Relaxed structures: R-3m Pt3Te4(0001) on Im-3m V(110)

6 cells of Pt3Te4(0001) on 13 of V(110), with [2-1-10] along [1-1-5]; the film is strained by +2.5% and −4.2% in the plane and +1.9% along its normal. The learned potential PET-MAD placed the film on the substrate, for up to three pairs of terminations. DFT then relaxed up to 6 Å on each side of the interface, with the rest of the substrate held and the rest of the film rigid, and the same atoms of each slab alone.

The interface (18 Pt, 24 Te and 78 V atoms), relaxed in r2SCAN+rVV10:
120
Lattice="-6.0195 -4.8645 0 7.7394 -7.2968 0 0 0 35.84" pbc="T T F"
V 2.582 -10.957 6.809
V -0.857 -8.525 6.809
V 1.722 -8.525 6.809
V 4.302 -8.525 6.809
V -4.297 -6.093 6.809
V -1.717 -6.093 6.809
V 0.862 -6.093 6.809
V 3.442 -6.093 6.809
V 6.022 -6.093 6.809
V -2.577 -3.66 6.809
V 0.003 -3.66 6.809
V 2.582 -3.66 6.809
V -0.857 -1.228 6.809
V 0.861 -9.738 8.774
V 3.44 -9.738 8.774
V -2.579 -7.306 8.774
V 0.001 -7.306 8.774
V 2.58 -7.306 8.774
V 5.16 -7.306 8.774
V -3.439 -4.874 8.774
V -0.859 -4.874 8.774
V 1.721 -4.874 8.774
V 4.3 -4.874 8.774
V -1.719 -2.441 8.774
V 0.861 -2.441 8.774
V 0.001 -0.009 8.774
V 2.579 -10.947 10.908
V -0.861 -8.515 10.908
V 1.719 -8.515 10.908
V 4.299 -8.515 10.908
V -4.3 -6.082 10.908
V -1.721 -6.082 10.908
V 0.859 -6.082 10.908
V 3.439 -6.082 10.908
V 6.019 -6.082 10.908
V -2.58 -3.65 10.908
V -0.001 -3.65 10.908
V 2.579 -3.65 10.908
V -0.861 -1.218 10.908
V 0.864 -9.722 12.969
V 3.429 -9.709 12.992
V -2.578 -7.311 12.966
V -0.002 -7.277 12.978
V 2.59 -7.296 13.02
V 5.172 -7.315 13.015
V -3.427 -4.863 12.967
V 1.72 -4.875 13.012
V 4.298 -4.884 12.997
V -0.856 -4.844 13.005
V 0.876 -2.455 13.002
V -1.721 -2.425 13.021
V -0.009 -0.009 12.979
V 2.565 -10.944 15.045
V -0.87 -8.526 14.98
V -4.274 -6.084 15.021
V 1.72 -8.503 15.107
V 4.307 -8.494 15.139
V -1.729 -6.081 15.079
V 3.441 -6.131 15.132
V 6.042 -6.092 15.102
V 0.861 -6.036 15.128
V -0.001 -3.671 15.147
V 2.577 -3.678 15.129
V -2.566 -3.593 15.078
V -0.858 -1.239 15.113
V -0.075 -7.285 16.903
V -3.417 -4.87 16.94
V -5.989 -4.871 17.049
V 4.314 -4.898 16.957
V 0.958 -2.424 17.031
V 3.367 -9.763 17.087
V 0.877 -9.685 17.164
V -2.557 -7.34 17.227
V 2.608 -7.316 17.218
V -0.92 -4.841 17.238
V -1.751 -2.421 17.231
V 5.241 -7.266 17.309
V 1.676 -4.906 17.367
Te 1.188 -11.245 19.449
Te 4.293 -8.779 19.369
Te 0.695 -7.141 19.362
Te -2.972 -5.608 19.426
Te 0.066 -3.192 19.363
Te 3.66 -4.718 19.459
Pt 1.961 -9.043 20.722
Pt -1.62 -7.427 20.758
Pt 4.957 -6.629 20.782
Pt 1.379 -5.018 20.773
Pt -2.2 -3.407 20.758
Pt 0.801 -0.971 20.785
Pt -0.284 -9.315 22.207
Pt 2.713 -6.907 22.227
Pt -0.862 -5.259 22.236
Pt -4.451 -3.655 22.205
Pt 2.154 -2.827 22.234
Pt -1.44 -1.24 22.233
Te 1.018 -11.223 23.447
Te 4.026 -8.793 23.448
Te 0.441 -7.15 23.443
Te 3.477 -4.729 23.447
Te -3.13 -5.521 23.464
Te -0.097 -3.095 23.47
Te 1.726 -9.015 26.212
Te -1.857 -7.394 26.212
Te 4.736 -6.583 26.212
Te 1.153 -4.962 26.212
Te -2.43 -3.34 26.212
Te 0.58 -0.908 26.212
Pt 3.06 -10.899 27.616
Pt -0.523 -9.278 27.616
Pt 6.07 -8.467 27.616
Pt 2.487 -6.846 27.616
Pt -1.096 -5.224 27.616
Pt 1.913 -2.792 27.616
Te 0.807 -11.161 29.046
Te 3.817 -8.729 29.046
Te 0.234 -7.108 29.046
Te -3.349 -5.486 29.046
Te 3.244 -4.675 29.046
Te -0.339 -3.054 29.046

The strained slab of R-3m Pt3Te4(0001) alone (18 Pt and 24 Te atoms), relaxed in r2SCAN+rVV10:
42
Lattice="-6.0195 -4.8645 0 7.7394 -7.2968 0 0 0 23.04" pbc="T T F"
Te 1.205 -11.263 6.794
Te 4.214 -8.831 6.794
Te 0.631 -7.21 6.794
Te -2.952 -5.588 6.794
Te 3.641 -4.777 6.794
Te 0.058 -3.156 6.794
Pt 1.943 -9.086 8.014
Pt -1.64 -7.465 8.014
Pt 4.953 -6.654 8.014
Pt 1.37 -5.032 8.014
Pt -2.213 -3.411 8.014
Pt 0.797 -0.979 8.014
Pt -0.305 -9.357 9.498
Pt 2.705 -6.924 9.498
Pt -0.878 -5.303 9.498
Pt -4.462 -3.681 9.498
Pt 2.131 -2.87 9.498
Pt -1.452 -1.249 9.498
Te 1.004 -11.244 10.734
Te 4.014 -8.812 10.734
Te 0.431 -7.19 10.734
Te -3.152 -5.569 10.734
Te 3.44 -4.758 10.734
Te -0.143 -3.137 10.734
Te 1.745 -9.035 13.45
Te -1.839 -7.414 13.45
Te 4.754 -6.603 13.45
Te 1.171 -4.981 13.45
Te -2.412 -3.36 13.45
Te 0.598 -0.928 13.45
Pt 3.078 -10.919 14.855
Pt -0.505 -9.298 14.855
Pt 6.088 -8.487 14.855
Pt 2.505 -6.865 14.855
Pt -1.078 -5.244 14.855
Pt 1.931 -2.812 14.855
Te 0.826 -11.181 16.285
Te 3.835 -8.749 16.285
Te 0.252 -7.127 16.285
Te -3.331 -5.506 16.285
Te 3.262 -4.695 16.285
Te -0.321 -3.074 16.285

The interface (18 Pt, 24 Te and 78 V atoms), relaxed in r2SCAN+rVV10:
120
Lattice="-6.0195 -4.8645 0 7.7394 -7.2968 0 0 0 35.84" pbc="T T F"
V 2.582 -10.957 6.861
V -0.857 -8.525 6.861
V 1.722 -8.525 6.861
V 4.302 -8.525 6.861
V -4.297 -6.093 6.861
V -1.717 -6.093 6.861
V 0.862 -6.093 6.861
V 3.442 -6.093 6.861
V 6.022 -6.093 6.861
V -2.577 -3.66 6.861
V 0.003 -3.66 6.861
V 2.582 -3.66 6.861
V -0.857 -1.228 6.861
V 0.861 -9.738 8.826
V 3.44 -9.738 8.826
V -2.579 -7.306 8.826
V 0.001 -7.306 8.826
V 2.58 -7.306 8.826
V 5.16 -7.306 8.826
V -3.439 -4.874 8.826
V -0.859 -4.874 8.826
V 1.721 -4.874 8.826
V 4.3 -4.874 8.826
V -1.719 -2.441 8.826
V 0.861 -2.441 8.826
V 0.001 -0.009 8.826
V 2.579 -10.947 10.961
V -0.861 -8.515 10.961
V 1.719 -8.515 10.961
V 4.299 -8.515 10.961
V -4.3 -6.082 10.961
V -1.721 -6.082 10.961
V 0.859 -6.082 10.961
V 3.439 -6.082 10.961
V 6.019 -6.082 10.961
V -2.58 -3.65 10.961
V -0.001 -3.65 10.961
V 2.579 -3.65 10.961
V -0.861 -1.218 10.961
V 3.437 -9.741 13.021
V -0.01 -7.305 13.043
V 2.594 -7.3 13.023
V -0.863 -4.865 13.024
V 1.708 -4.85 13.034
V -1.719 -2.413 13.025
V 0.87 -9.744 13.054
V -2.574 -7.317 13.056
V 5.158 -7.276 13.053
V 7.737 -7.295 13.063
V -3.441 -4.874 13.052
V 4.297 -4.864 13.055
V 0.87 -2.416 13.059
V -2.586 -3.646 15.046
V 1.742 -8.515 15.093
V 4.289 -8.519 15.12
V 0.847 -6.09 15.075
V 3.457 -6.05 15.127
V -0.005 -3.641 15.135
V 2.576 -10.963 15.183
V -0.862 -8.545 15.166
V -4.309 -6.112 15.175
V -1.716 -6.089 15.163
V 6.025 -6.086 15.184
V 2.59 -3.622 15.166
V -0.858 -1.161 15.171
V 2.59 -7.302 17.048
V -3.423 -4.896 17.013
V 1.686 -4.896 17.043
V -1.751 -2.43 16.974
V 0.928 -9.708 17.125
V 0.025 -7.279 17.085
V 3.453 -9.75 17.24
V 5.098 -7.298 17.24
V -0.851 -4.833 17.216
V 0.869 -2.461 17.229
V 4.307 -4.837 17.256
V -2.54 -7.277 17.358
V 7.692 -7.323 17.411
Te 6.042 -5.754 19.413
Te 2.527 -4.036 19.405
Te 3.036 -8.135 19.537
Te -0.565 -6.471 19.543
Te -4.077 -4.811 19.532
Te -1.015 -2.399 19.469
Pt 4.412 -9.957 21.039
Pt 7.428 -7.547 21.021
Pt -2.787 -6.747 21.028
Pt 3.858 -5.941 21.048
Pt 0.245 -4.295 21.019
Pt 0.81 -8.362 21.055
Te 2.132 -10.232 22.422
Te -1.432 -8.625 22.418
Te 5.211 -7.829 22.437
Te 1.603 -6.156 22.413
Te -2.02 -4.546 22.401
Te 1.017 -2.158 22.42
Te 2.952 -8.052 25.033
Te -0.631 -6.431 25.033
Te 5.961 -5.62 25.033
Te -4.214 -4.809 25.033
Te 2.378 -3.999 25.033
Te -1.205 -2.377 25.033
Pt 4.268 -9.936 26.283
Pt 0.685 -8.315 26.283
Pt 7.278 -7.504 26.283
Pt -2.898 -6.693 26.283
Pt 3.695 -5.883 26.283
Pt 0.112 -4.261 26.283
Pt 2.016 -10.2 27.766
Pt -1.567 -8.579 27.766
Pt 5.025 -7.768 27.766
Pt 1.442 -6.146 27.766
Pt -2.141 -4.525 27.766
Pt 0.869 -2.093 27.766
Te 2.751 -8.028 28.998
Te -0.832 -6.407 28.998
Te 5.761 -5.596 28.998
Te -4.415 -4.785 28.998
Te 2.178 -3.974 28.998
Te -1.405 -2.353 28.998

The strained slab of R-3m Pt3Te4(0001) alone (18 Pt and 24 Te atoms), relaxed in r2SCAN+rVV10:
42
Lattice="-6.0195 -4.8645 0 7.7394 -7.2968 0 0 0 23.04" pbc="T T F"
Te 0.089 -10.573 6.809
Te 3.099 -8.14 6.809
Te -0.484 -6.519 6.81
Te -4.067 -4.897 6.809
Te 2.525 -4.087 6.809
Te -1.058 -2.465 6.81
Pt 0.852 -8.404 8.218
Pt -2.731 -6.782 8.218
Pt 3.862 -5.971 8.218
Pt 0.279 -4.35 8.218
Pt -3.304 -2.729 8.217
Pt -0.294 -0.296 8.218
Te 2.191 -10.293 9.611
Te -1.392 -8.672 9.61
Te 5.201 -7.861 9.61
Te 1.618 -6.24 9.61
Te -1.965 -4.618 9.61
Te 1.045 -2.186 9.611
Te 2.924 -8.078 12.32
Te -0.659 -6.456 12.32
Te 5.934 -5.646 12.32
Te -4.242 -4.835 12.32
Te 2.351 -4.024 12.32
Te -1.232 -2.403 12.32
Pt 4.241 -9.962 13.569
Pt 0.658 -8.34 13.569
Pt 7.25 -7.529 13.569
Pt -2.925 -6.719 13.569
Pt 3.667 -5.908 13.569
Pt 0.084 -4.287 13.569
Pt 1.988 -10.226 15.053
Pt -1.595 -8.604 15.053
Pt 4.998 -7.793 15.053
Pt 1.415 -6.172 15.053
Pt -2.168 -4.55 15.053
Pt 0.841 -2.118 15.053
Te 2.723 -8.054 16.284
Te -0.86 -6.432 16.284
Te 5.733 -5.622 16.284
Te -4.443 -4.811 16.284
Te 2.15 -4 16.284
Te -1.433 -2.378 16.284
